Relaxed structures from a DFT study of an O vacancy near the interface of amorphous HfO2 on monolayer WSe2

They can include metastable forms and reference structures, such as a clean host or a free molecule. Learned potentials proposed many of the starting structures, and made any amorphous part.

A periodic cell (H8Hf50O103Se32W16), relaxed in r2SCAN+rVV10:
209
Lattice="13.1978 0 0 0 11.4296 0 0 0 20.1295" pbc="T T T"
Se 7.012 3.53 1.537
Se 10.359 3.531 1.549
Se 8.682 6.423 1.527
Se 2.058 0.672 1.622
Se 5.353 0.7 1.604
Se 8.698 0.684 1.55
Se 11.992 0.686 1.589
Se 0.425 3.533 1.58
Se 3.69 3.506 1.604
Se 2.057 6.409 1.593
Se 5.322 6.404 1.554
Se 11.995 6.396 1.568
Se 0.426 9.261 1.589
Se 3.687 9.307 1.613
Se 7.042 9.294 1.557
Se 10.351 9.274 1.566
W 8.69 2.597 3.201
W 0.409 5.441 3.248
W 3.695 5.434 3.235
W 10.332 5.446 3.202
W 7.024 5.453 3.176
W 5.367 8.335 3.204
W 8.686 8.323 3.21
W 11.975 8.296 3.243
W 7.045 11.188 3.233
W 10.334 11.171 3.243
W 2.05 2.576 3.277
W 5.375 2.61 3.252
W 11.973 2.59 3.252
W 2.068 8.314 3.266
W 0.417 11.154 3.283
W 3.718 11.176 3.295
Se 5.374 6.41 4.827
Se 8.668 6.4 4.844
Se 5.414 0.719 4.938
Se 8.688 0.711 4.899
Se 11.961 0.693 4.933
Se 3.702 3.544 4.915
Se 0.4 3.553 4.931
Se 7.062 3.573 4.857
Se 10.309 3.56 4.888
Se 2.05 6.395 4.902
Se 11.951 6.391 4.91
Se 0.412 9.24 4.937
Se 3.74 9.248 4.93
Se 7.031 9.265 4.877
Se 10.321 9.256 4.905
Se 2.059 0.678 4.962
H 5.84 6.622 7.053
H 2.826 5.678 7.168
O 5.441 3.448 7.267
H 8.45 7.043 7.324
H 0.355 0.353 7.531
O 3.535 6.074 7.691
O 0.106 10.86 7.711
O 0.939 2.092 7.758
O 10.967 2.474 7.817
O 6.149 6.277 7.905
O 8.362 7.733 7.997
Hf 5.955 1.724 8.073
O 2.796 9.4 8.173
O 4.005 0.972 8.253
O 7.96 1.34 8.436
O 13.076 5.031 8.479
O 1.033 7.657 8.538
Hf 12.67 3.156 8.614
Hf 4.988 4.699 8.749
O 11.919 8.633 8.898
O 6.008 11.161 8.943
O 10.653 6.395 9.001
Hf 2.386 1.893 9.073
Hf 3.001 7.534 9.082
Hf 0.641 9.641 9.1
O 3.152 3.822 9.171
Hf 9.892 2.001 9.339
Hf 9.981 8.264 9.303
O 5.022 8.581 9.273
Hf 4.061 10.49 9.27
Hf 12.711 6.691 9.531
Hf 6.792 7.475 9.484
O 8.746 3.725 9.586
O 5.787 2.874 9.701
O 9.843 11.18 9.706
O 2.079 11.404 9.795
O 8.078 9.187 9.863
Hf 7.782 11.219 9.883
O 0.8 2.881 10.232
O 6.517 5.411 10.219
O 4.21 6.201 10.156
O 11.707 1.313 10.289
O 11.273 3.625 10.314
Hf 9.892 5.176 10.556
O 1.702 6.21 10.595
O 2.25 9.027 10.607
O 8.784 7.027 10.721
O 13.032 10.551 10.917
Hf 7.266 3.333 11.02
Hf 2.294 4.302 11.032
O 8.355 1.444 11.078
O 3.155 2.114 11.116
O 13.128 7.989 11.167
O 10.48 8.968 11.215
O 4.264 10.751 11.342
Hf 11.138 11.076 11.335
O 11.549 6.053 11.368
O 6.378 7.845 11.584
O 7.039 10.497 11.697
Hf 12.584 2.603 11.808
Hf 1.676 10.966 11.823
Hf 5.232 6.07 11.9
O 8.808 4.374 12.085
Hf 1.735 7.703 12.115
Hf 8.426 8.737 12.074
O 6.257 1.89 12.287
O 3.729 4.721 12.344
Hf 4.358 1.258 12.408
O 0.813 4.186 12.388
O 3.815 7.806 12.471
O 0.736 1.22 12.637
O 6.277 4.408 12.569
Hf 11.701 7.621 12.631
Hf 5.256 9.364 12.625
O 11.254 1.169 12.779
O 9.333 10.656 12.895
Hf 7.59 0.527 13.133
O 1.354 9.456 13.164
O 2.916 0.148 13.343
O 11.701 3.672 13.326
O 0.434 6.996 13.538
O 9.755 8.069 13.509
O 5.553 11.279 13.631
O 8.555 2.258 13.747
O 7.141 8.949 13.717
O 11.942 9.496 13.658
Hf 7.874 4.242 13.92
O 3.669 2.475 13.952
Hf 13.157 5.005 14.12
O 7.998 6.249 14.086
O 11.405 6.177 14.137
O 5.246 6.316 14.066
Hf 10.503 2.337 14.271
Hf 1.852 1.53 14.441
Hf 4.334 4.337 14.389
O 2.736 5.551 14.617
O 4.796 8.956 14.659
Hf 10.279 9.984 14.728
O 0.621 3.09 14.819
O 6.288 3.898 15.091
Hf 6.644 7.537 15.11
Hf 0.354 9.419 15.073
O 7.54 0.099 15.171
O 9.586 4.243 15.166
Hf 9.746 6.495 15.183
O 10.136 0.592 15.341
Hf 3.51 7.25 15.283
O 1.199 11.246 15.433
Hf 5.623 10.706 15.59
O 2.045 8.555 15.769
O 10.117 8.365 15.953
O 11.9 10.304 16.034
O 11.475 2.558 16.103
O 13.127 5.174 16.137
O 2.265 2.092 16.442
O 5.212 7.068 16.443
O 4.255 3.972 16.487
O 7.938 6.764 16.462
O 6.759 9.31 16.554
O 12.875 8.014 16.825
O 3.971 11.107 16.758
O 8.087 2.82 16.881
Hf 0.233 3.201 16.889
Hf 8.284 0.763 16.994
Hf 6.229 3.539 17.102
O 10.23 5.838 17.102
O 2.96 6.592 17.12
Hf 11.369 0.565 17.175
Hf 10.094 3.711 17.27
O 9.56 10.6 17.326
Hf 1.959 0.168 17.408
O 0.065 1.188 17.59
Hf 1.675 8.013 17.841
Hf 10.818 8.908 17.808
Hf 12.375 6.116 17.9
O 9.97 1.714 18.035
Hf 3.224 3.105 18.03
O 11.902 4.084 18.161
O 6.436 5.181 18.168
O 1.441 3.793 18.322
Hf 4.728 6.54 18.291
O 1.371 9.963 18.292
Hf 5.127 0.457 18.382
Hf 8.185 6.443 18.363
O 5.283 2.514 18.528
Hf 7.153 9.457 18.519
O 7.279 0.112 18.625
O 8.903 8.343 18.625
O 11.78 10.533 18.713
O 3.102 1.161 18.766
O 9.001 4.56 18.923
O 0.8 6.619 18.883
O 11.293 7.408 18.944
O 6.491 7.545 18.912
H 12.736 10.408 18.881
O 3.58 8.125 18.965
O 3.672 4.946 19.125
H 4.128 8.957 19.128
O 5.284 10.021 19.066
H 2.744 5.24 19.224
H 8.494 3.973 19.501

A periodic cell (H8Hf50O103Se32W16, charge +1, net moment 1 μB), relaxed in r2SCAN+rVV10:
209
Lattice="13.1978 0 0 0 11.4296 0 0 0 20.1295" pbc="T T T"
Se 7.008 3.542 1.537
Se 8.681 6.434 1.527
Se 2.053 0.684 1.631
Se 5.347 0.714 1.606
Se 8.695 0.695 1.55
Se 11.992 0.697 1.593
Se 0.424 3.545 1.587
Se 3.685 3.517 1.614
Se 10.358 3.542 1.552
Se 2.054 6.42 1.602
Se 5.317 6.419 1.557
Se 11.996 6.406 1.576
Se 0.425 9.272 1.598
Se 3.68 9.318 1.627
Se 7.044 9.305 1.56
Se 10.352 9.284 1.569
W 8.686 2.608 3.201
W 3.693 5.446 3.242
W 7.022 5.466 3.176
W 10.329 5.457 3.205
W 5.367 8.348 3.209
W 8.686 8.335 3.211
W 11.973 8.307 3.248
W 7.043 11.199 3.234
W 10.331 11.181 3.244
W 2.047 2.587 3.286
W 5.373 2.624 3.256
W 11.97 2.6 3.256
W 0.407 5.451 3.257
W 2.065 8.323 3.276
W 0.413 11.164 3.29
W 3.714 11.189 3.302
Se 5.375 6.424 4.831
Se 8.665 6.412 4.845
Se 5.413 0.731 4.94
Se 8.686 0.724 4.898
Se 11.955 0.704 4.936
Se 0.395 3.563 4.938
Se 3.701 3.556 4.922
Se 7.061 3.587 4.858
Se 10.305 3.571 4.89
Se 2.049 6.405 4.912
Se 11.946 6.402 4.916
Se 0.407 9.251 4.946
Se 3.74 9.26 4.936
Se 7.031 9.278 4.88
Se 10.317 9.269 4.908
Se 2.056 0.689 4.97
H 5.909 6.55 7.033
H 2.841 5.668 7.175
O 5.447 3.452 7.28
H 8.393 7.08 7.339
H 0.335 0.352 7.526
O 0.936 2.112 7.749
O 3.541 6.065 7.71
O 0.079 10.865 7.722
O 10.962 2.456 7.82
O 6.186 6.233 7.908
O 8.305 7.767 8.015
Hf 5.958 1.717 8.066
O 3.99 0.983 8.233
O 2.758 9.412 8.174
O 7.96 1.324 8.439
O 13.054 5.04 8.471
Hf 12.657 3.165 8.603
O 1.02 7.646 8.553
Hf 5.002 4.687 8.766
O 11.884 8.631 8.896
O 10.601 6.402 8.97
O 5.989 11.192 8.976
Hf 2.38 1.909 9.06
Hf 3.008 7.547 9.066
Hf 0.629 9.633 9.091
O 3.153 3.845 9.201
O 5.025 8.648 9.216
Hf 9.874 1.985 9.333
Hf 9.931 8.273 9.31
Hf 4.038 10.515 9.255
Hf 12.651 6.705 9.492
Hf 6.715 7.481 9.487
O 8.728 3.702 9.585
O 5.777 2.841 9.712
O 9.824 11.158 9.718
O 2.066 11.426 9.794
O 8.039 9.185 9.901
Hf 7.763 11.222 9.909
O 4.387 6.356 10.098
O 0.776 2.868 10.227
O 11.673 1.301 10.32
O 11.258 3.622 10.305
O 6.54 5.348 10.258
Hf 9.859 5.173 10.524
O 1.851 6.211 10.599
O 2.241 9.044 10.613
O 8.782 7.029 10.741
O 13.018 10.533 10.918
Hf 7.248 3.324 11.03
O 8.336 1.436 11.096
O 3.14 2.125 11.123
Hf 2.269 4.267 11.053
O 13.141 7.947 11.142
O 10.464 8.969 11.228
O 11.524 6.052 11.332
O 4.259 10.748 11.335
Hf 11.127 11.057 11.338
O 6.383 7.854 11.602
O 7.022 10.503 11.735
Hf 12.555 2.59 11.8
Hf 1.661 10.957 11.81
Hf 5.255 6.069 11.903
O 8.796 4.375 12.076
Hf 1.753 7.689 12.099
Hf 8.406 8.734 12.09
O 6.245 1.877 12.323
O 3.747 4.737 12.301
Hf 4.348 1.238 12.39
O 0.768 4.191 12.376
O 3.822 7.807 12.477
O 0.728 1.224 12.626
O 6.26 4.388 12.62
Hf 11.705 7.601 12.603
Hf 5.246 9.363 12.624
O 11.265 1.111 12.828
O 9.296 10.66 12.944
Hf 7.546 0.532 13.187
O 1.363 9.449 13.167
O 2.9 0.147 13.332
O 11.664 3.647 13.324
O 0.434 6.965 13.507
O 9.772 8.09 13.526
O 11.977 9.477 13.632
O 5.511 11.247 13.654
O 8.563 2.249 13.76
O 7.131 8.962 13.753
O 3.678 2.472 13.939
Hf 7.915 4.25 13.915
Hf 13.124 4.999 14.104
O 11.388 6.172 14.118
O 5.267 6.325 14.073
O 8.021 6.264 14.091
Hf 10.508 2.295 14.283
Hf 4.397 4.322 14.348
Hf 1.852 1.542 14.416
O 2.781 5.512 14.607
O 4.781 8.933 14.682
Hf 10.327 9.957 14.678
O 0.615 3.098 14.804
O 6.342 3.9 15.106
Hf 6.656 7.52 15.128
Hf 0.385 9.434 15.052
O 9.594 4.238 15.192
Hf 9.758 6.521 15.198
O 7.339 0.279 15.296
Hf 3.515 7.204 15.298
O 10.034 0.552 15.412
O 1.212 11.26 15.435
Hf 5.55 10.626 15.607
O 2.033 8.516 15.761
O 10.089 8.41 15.974
O 11.914 10.35 15.996
O 11.491 2.518 16.093
O 13.123 5.191 16.125
O 2.282 2.103 16.415
O 4.298 4.02 16.462
O 7.943 6.718 16.487
O 5.225 7.038 16.463
O 6.767 9.292 16.556
O 3.941 11.121 16.764
O 8.077 2.81 16.933
Hf 0.244 3.231 16.867
O 12.845 8.037 16.851
Hf 8.418 0.784 17.003
Hf 6.271 3.658 17.117
O 10.275 5.857 17.092
O 2.965 6.59 17.144
Hf 11.418 0.544 17.219
Hf 10.117 3.731 17.263
Hf 1.912 0.205 17.413
O 9.607 10.632 17.513
O 0.087 1.221 17.625
Hf 1.674 8.015 17.843
Hf 10.848 8.904 17.833
Hf 12.379 6.123 17.909
O 10.025 1.743 18.043
Hf 3.248 3.124 17.97
O 11.922 4.083 18.143
O 5.328 2.428 18.333
O 1.478 3.834 18.269
O 6.442 5.218 18.267
Hf 4.729 6.567 18.323
O 1.393 9.975 18.282
O 7.176 0.154 18.441
Hf 8.2 6.467 18.404
Hf 5.02 0.388 18.455
Hf 7.182 9.476 18.515
O 8.91 8.357 18.634
O 11.88 10.503 18.708
O 3.078 1.194 18.773
O 9.028 4.576 18.908
O 0.799 6.636 18.891
O 6.501 7.586 18.901
H 12.839 10.357 18.857
O 11.281 7.393 18.966
O 3.561 8.137 18.979
O 3.727 4.918 19.118
O 5.303 10 19.135
H 4.104 8.953 19.189
H 2.799 5.196 19.263
H 8.552 3.985 19.509

A periodic cell (H8Hf50O103Se32W16, charge +1, net moment 1 μB), relaxed in r2SCAN+rVV10:
209
Lattice="13.1978 0 0 0 11.4296 0 0 0 20.1295" pbc="T T T"
Se 5.31 0.72 1.533
Se 6.952 3.52 1.54
Se 8.627 6.413 1.525
Se 8.626 0.656 1.554
Se 11.948 0.677 1.586
Se 0.38 3.516 1.585
Se 3.639 3.49 1.618
Se 10.311 3.514 1.551
Se 2.012 6.39 1.596
Se 5.274 6.413 1.551
Se 11.941 6.381 1.565
Se 0.372 9.243 1.596
Se 7.01 9.276 1.585
Se 10.304 9.258 1.572
Se 2.011 0.644 1.654
Se 3.628 9.311 1.654
W 8.638 2.583 3.192
W 0.362 5.426 3.248
W 3.658 5.43 3.239
W 10.275 5.43 3.201
W 6.971 5.458 3.176
W 5.322 8.325 3.218
W 8.652 8.306 3.223
W 11.924 8.279 3.247
W 6.928 11.201 3.238
W 10.3 11.154 3.24
W 5.322 2.545 3.257
W 1.996 2.561 3.287
W 11.924 2.571 3.253
W 1.996 8.285 3.275
W 0.342 11.127 3.293
W 3.747 11.213 3.303
Se 7.012 3.554 4.848
Se 5.33 6.405 4.838
Se 8.626 0.693 4.884
Se 11.905 0.683 4.946
Se 0.347 3.539 4.936
Se 3.657 3.528 4.914
Se 10.254 3.542 4.882
Se 2.004 6.371 4.912
Se 8.618 6.383 4.853
Se 11.896 6.371 4.908
Se 0.355 9.217 4.947
Se 10.277 9.248 4.914
Se 3.685 9.252 4.928
Se 6.985 9.262 4.888
Se 2.021 0.65 4.956
Se 5.397 0.73 5.028
H 5.944 6.511 7.018
H 2.902 5.705 7.099
O 5.436 3.438 7.279
H 8.422 7.06 7.326
H 0.358 0.345 7.507
O 0.98 2.107 7.748
O 3.562 6.057 7.713
O 0.097 10.87 7.749
O 11.004 2.449 7.821
O 6.211 6.209 7.903
Hf 5.99 1.691 8.016
O 8.344 7.728 8.024
O 2.775 9.418 8.193
O 4.023 0.97 8.255
O 8 1.317 8.446
O 13.109 5.047 8.466
Hf 12.703 3.175 8.578
O 1.05 7.647 8.556
Hf 5.023 4.665 8.757
O 11.916 8.617 8.903
O 10.647 6.378 8.998
Hf 3.038 7.539 9.05
O 6.026 11.177 8.961
Hf 2.41 1.895 9.065
Hf 0.662 9.633 9.098
O 3.175 3.833 9.21
O 5.053 8.64 9.191
Hf 9.905 1.979 9.318
Hf 9.969 8.246 9.307
Hf 4.072 10.51 9.266
Hf 12.7 6.697 9.501
Hf 6.73 7.473 9.467
O 8.769 3.691 9.601
O 5.821 2.831 9.691
O 9.856 11.139 9.712
O 2.096 11.419 9.819
O 8.078 9.163 9.895
Hf 7.797 11.204 9.886
O 4.412 6.358 10.098
O 0.8 2.853 10.219
O 11.672 1.292 10.349
O 11.311 3.622 10.291
O 6.566 5.335 10.261
Hf 9.907 5.154 10.549
O 1.874 6.203 10.598
O 2.275 9.039 10.63
O 8.829 7.009 10.768
O 13.038 10.525 10.935
Hf 7.262 3.329 11.015
Hf 2.303 4.257 11.049
O 8.355 1.409 11.111
O 3.173 2.128 11.14
O 13.175 7.946 11.148
O 10.508 8.944 11.235
O 4.308 10.743 11.35
Hf 11.139 11.039 11.34
O 11.571 6.032 11.367
O 6.403 7.849 11.578
O 7.057 10.478 11.723
Hf 12.586 2.574 11.782
Hf 1.68 10.93 11.828
Hf 5.294 6.065 11.895
O 8.832 4.343 12.094
Hf 1.797 7.678 12.101
Hf 8.436 8.706 12.073
O 6.262 1.892 12.324
O 3.779 4.737 12.301
Hf 4.372 1.225 12.402
O 0.78 4.181 12.352
O 3.851 7.818 12.528
O 0.761 1.222 12.617
O 6.301 4.39 12.632
Hf 11.748 7.598 12.602
Hf 5.293 9.361 12.654
O 11.312 1.075 12.871
O 9.358 10.651 12.918
Hf 7.584 0.532 13.108
O 1.387 9.421 13.183
O 2.92 0.139 13.349
O 11.656 3.643 13.294
O 0.466 6.942 13.492
O 9.82 8.102 13.553
O 7.181 8.903 13.726
O 12.033 9.458 13.696
O 5.55 11.244 13.681
O 8.613 2.23 13.806
O 3.705 2.478 13.947
Hf 7.949 4.236 13.927
O 5.319 6.333 14.042
Hf 13.13 4.998 14.059
O 8.087 6.247 14.103
O 11.405 6.18 14.138
Hf 10.561 2.289 14.274
Hf 4.425 4.335 14.346
Hf 1.872 1.553 14.399
O 2.835 5.54 14.603
Hf 10.352 9.917 14.644
O 4.871 8.963 14.715
O 0.638 3.106 14.765
O 6.368 3.917 15.134
Hf 6.704 7.481 15.134
Hf 0.438 9.387 15.103
O 7.477 0.166 15.158
O 9.626 4.232 15.232
Hf 9.787 6.531 15.234
Hf 3.578 7.245 15.263
O 1.157 11.303 15.448
O 10.059 0.493 15.505
O 2.226 8.68 15.738
Hf 5.671 10.637 15.661
O 9.964 8.47 16.038
O 11.553 2.516 16.069
O 13.173 5.192 16.069
O 11.836 10.265 16.151
O 2.295 2.128 16.414
O 5.257 6.931 16.428
O 4.306 4.011 16.472
O 7.958 6.616 16.524
O 6.775 9.164 16.513
O 13.128 7.924 16.591
Hf 0.291 3.285 16.831
Hf 8.438 0.816 16.863
O 4.074 11.213 16.859
O 8.044 2.8 16.973
Hf 6.259 3.683 17.15
O 10.351 5.882 17.098
O 2.988 6.639 17.117
Hf 11.54 0.62 17.193
Hf 10.165 3.762 17.275
Hf 1.928 0.221 17.38
O 6.61 0.148 17.541
O 0.14 1.279 17.66
Hf 12.438 6.221 17.781
Hf 1.713 8.064 17.793
Hf 10.567 9.046 17.93
O 9.037 10.591 17.857
O 10.06 1.708 17.975
Hf 3.245 3.164 17.986
O 11.969 4.132 18.087
O 1.49 3.9 18.245
O 1.345 10.014 18.22
Hf 4.717 6.597 18.311
O 5.306 2.43 18.358
O 6.388 5.21 18.353
Hf 7.209 9.53 18.441
Hf 8.108 6.435 18.463
Hf 4.905 0.448 18.674
O 3.009 1.222 18.815
O 0.812 6.699 18.84
O 6.465 7.646 18.822
O 11.432 7.613 18.805
O 8.862 8.275 18.775
O 11.631 10.657 18.78
O 9.028 4.567 18.888
O 3.618 8.236 18.899
O 3.718 4.953 19.117
H 12.536 10.438 19.065
H 2.798 5.229 19.306
H 4.094 8.975 19.331
O 5.501 10.14 19.333
H 8.629 3.965 19.534

A periodic cell (H8Hf50O103Se32W16, charge +2), relaxed in r2SCAN+rVV10:
209
Lattice="13.1978 0 0 0 11.4296 0 0 0 20.1295" pbc="T T T"
Se 6.963 3.548 1.547
Se 8.633 6.436 1.546
Se 2.001 0.686 1.649
Se 5.298 0.729 1.631
Se 8.641 0.689 1.558
Se 11.947 0.698 1.61
Se 0.378 3.546 1.596
Se 3.637 3.524 1.621
Se 10.313 3.542 1.563
Se 2.008 6.425 1.607
Se 5.278 6.43 1.57
Se 11.943 6.413 1.575
Se 0.378 9.277 1.609
Se 3.641 9.317 1.65
Se 7.015 9.287 1.596
Se 10.301 9.281 1.59
W 8.638 2.608 3.208
W 3.647 5.451 3.249
W 6.977 5.465 3.191
W 10.284 5.456 3.216
W 8.644 8.331 3.243
W 5.33 8.35 3.233
W 6.998 11.19 3.248
W 2.002 2.592 3.297
W 5.326 2.638 3.269
W 11.925 2.601 3.267
W 0.359 5.456 3.258
W 2.017 8.324 3.287
W 11.929 8.308 3.261
W 0.366 11.165 3.307
W 3.662 11.193 3.317
W 10.285 11.183 3.256
Se 5.328 6.422 4.845
Se 5.367 0.736 4.947
Se 8.638 0.725 4.907
Se 0.348 3.57 4.946
Se 3.654 3.564 4.934
Se 7.02 3.587 4.869
Se 10.258 3.569 4.899
Se 2 6.406 4.92
Se 8.623 6.402 4.865
Se 11.903 6.402 4.923
Se 6.989 9.279 4.911
Se 10.28 9.274 4.928
Se 2.009 0.695 4.985
Se 11.908 0.706 4.95
Se 0.362 9.251 4.96
Se 3.691 9.263 4.95
H 5.912 6.534 7.025
H 2.839 5.647 7.182
O 5.44 3.433 7.276
H 8.422 7.029 7.346
H 0.346 0.353 7.531
O 0.966 2.106 7.744
O 3.547 6.05 7.702
O 0.089 10.868 7.739
O 10.993 2.452 7.816
O 6.193 6.218 7.899
O 8.341 7.718 8.022
Hf 5.973 1.705 8.063
O 4.01 0.968 8.248
O 2.773 9.417 8.18
O 7.985 1.321 8.441
O 13.104 5.046 8.453
O 1.044 7.648 8.546
Hf 12.691 3.177 8.582
Hf 5.01 4.674 8.756
O 11.912 8.615 8.897
O 10.645 6.376 8.998
Hf 3.029 7.542 9.05
O 6.015 11.174 8.962
Hf 2.398 1.893 9.065
Hf 0.652 9.633 9.096
O 3.167 3.833 9.201
O 5.044 8.635 9.191
Hf 9.899 1.983 9.32
Hf 9.967 8.243 9.306
Hf 4.06 10.506 9.266
Hf 12.7 6.694 9.499
Hf 6.728 7.475 9.469
O 8.761 3.696 9.601
O 5.799 2.833 9.705
O 9.85 11.146 9.707
O 2.085 11.417 9.812
O 8.073 9.162 9.885
Hf 7.793 11.202 9.882
O 4.393 6.347 10.097
O 0.794 2.857 10.217
O 11.669 1.298 10.344
O 11.304 3.625 10.288
O 6.554 5.334 10.253
Hf 9.903 5.157 10.552
O 1.855 6.203 10.592
O 2.274 9.037 10.617
O 8.822 7.009 10.766
O 13.034 10.53 10.933
Hf 7.261 3.337 11.022
Hf 2.296 4.26 11.047
O 8.349 1.413 11.105
O 3.164 2.125 11.135
O 13.169 7.953 11.143
O 10.503 8.947 11.23
O 4.291 10.747 11.348
Hf 11.135 11.044 11.335
O 11.568 6.034 11.368
O 6.396 7.848 11.573
O 7.051 10.479 11.714
Hf 12.581 2.579 11.783
Hf 1.676 10.939 11.827
Hf 5.282 6.065 11.893
O 8.826 4.34 12.095
Hf 1.789 7.683 12.096
Hf 8.431 8.708 12.069
O 6.256 1.9 12.322
O 3.769 4.736 12.304
Hf 4.365 1.232 12.403
O 0.777 4.184 12.353
O 3.844 7.817 12.517
O 0.755 1.226 12.62
O 6.297 4.397 12.632
Hf 11.743 7.604 12.598
Hf 5.283 9.363 12.641
O 11.304 1.085 12.866
O 9.355 10.654 12.908
Hf 7.582 0.536 13.096
O 1.384 9.427 13.178
O 11.653 3.652 13.294
O 2.914 0.145 13.353
O 0.462 6.95 13.491
O 9.814 8.107 13.55
O 7.172 8.909 13.718
O 12.026 9.466 13.694
O 5.547 11.249 13.668
O 8.606 2.235 13.81
O 3.698 2.482 13.949
Hf 7.94 4.239 13.931
O 5.306 6.336 14.036
Hf 13.128 5.005 14.059
O 11.402 6.188 14.14
O 8.082 6.252 14.093
Hf 10.557 2.297 14.27
Hf 4.415 4.339 14.35
Hf 1.865 1.558 14.402
O 2.826 5.542 14.612
Hf 10.343 9.923 14.638
O 4.86 8.965 14.702
O 0.635 3.115 14.77
O 7.486 0.151 15.139
O 6.36 3.931 15.142
Hf 6.693 7.482 15.116
Hf 0.43 9.393 15.097
O 9.621 4.242 15.236
Hf 9.781 6.538 15.228
Hf 3.568 7.252 15.261
O 10.06 0.502 15.499
O 1.145 11.307 15.453
Hf 5.67 10.638 15.639
O 2.215 8.687 15.741
O 9.955 8.476 16.033
O 11.549 2.526 16.07
O 13.165 5.202 16.072
O 11.824 10.267 16.156
O 2.288 2.131 16.421
O 5.25 6.935 16.42
O 4.298 4.005 16.481
O 7.945 6.625 16.509
O 6.764 9.165 16.5
O 13.119 7.934 16.596
Hf 8.433 0.823 16.842
Hf 0.284 3.297 16.833
O 4.068 11.208 16.854
O 8.034 2.804 16.974
O 10.325 5.898 17.112
O 2.984 6.651 17.122
Hf 11.531 0.629 17.188
Hf 6.249 3.684 17.155
Hf 10.158 3.769 17.275
Hf 1.903 0.228 17.386
O 6.598 0.155 17.504
O 0.129 1.288 17.669
Hf 12.427 6.234 17.781
Hf 1.703 8.073 17.793
O 9.027 10.6 17.849
Hf 10.569 9.057 17.919
O 10.05 1.714 17.972
Hf 3.235 3.166 17.993
O 11.959 4.146 18.089
O 1.34 10.021 18.24
O 1.483 3.902 18.255
O 6.39 5.218 18.35
Hf 4.719 6.606 18.301
O 5.304 2.431 18.386
Hf 8.116 6.442 18.437
Hf 7.211 9.536 18.416
Hf 4.896 0.445 18.63
O 3.003 1.219 18.82
O 0.804 6.704 18.842
O 11.429 7.63 18.812
O 6.465 7.657 18.821
O 8.86 8.286 18.771
O 11.62 10.67 18.784
O 9.022 4.575 18.895
O 3.624 8.25 18.899
H 12.531 10.447 19.05
O 3.71 4.967 19.119
H 2.784 5.247 19.269
H 4.092 8.985 19.339
O 5.548 10.192 19.374
H 8.595 3.968 19.517
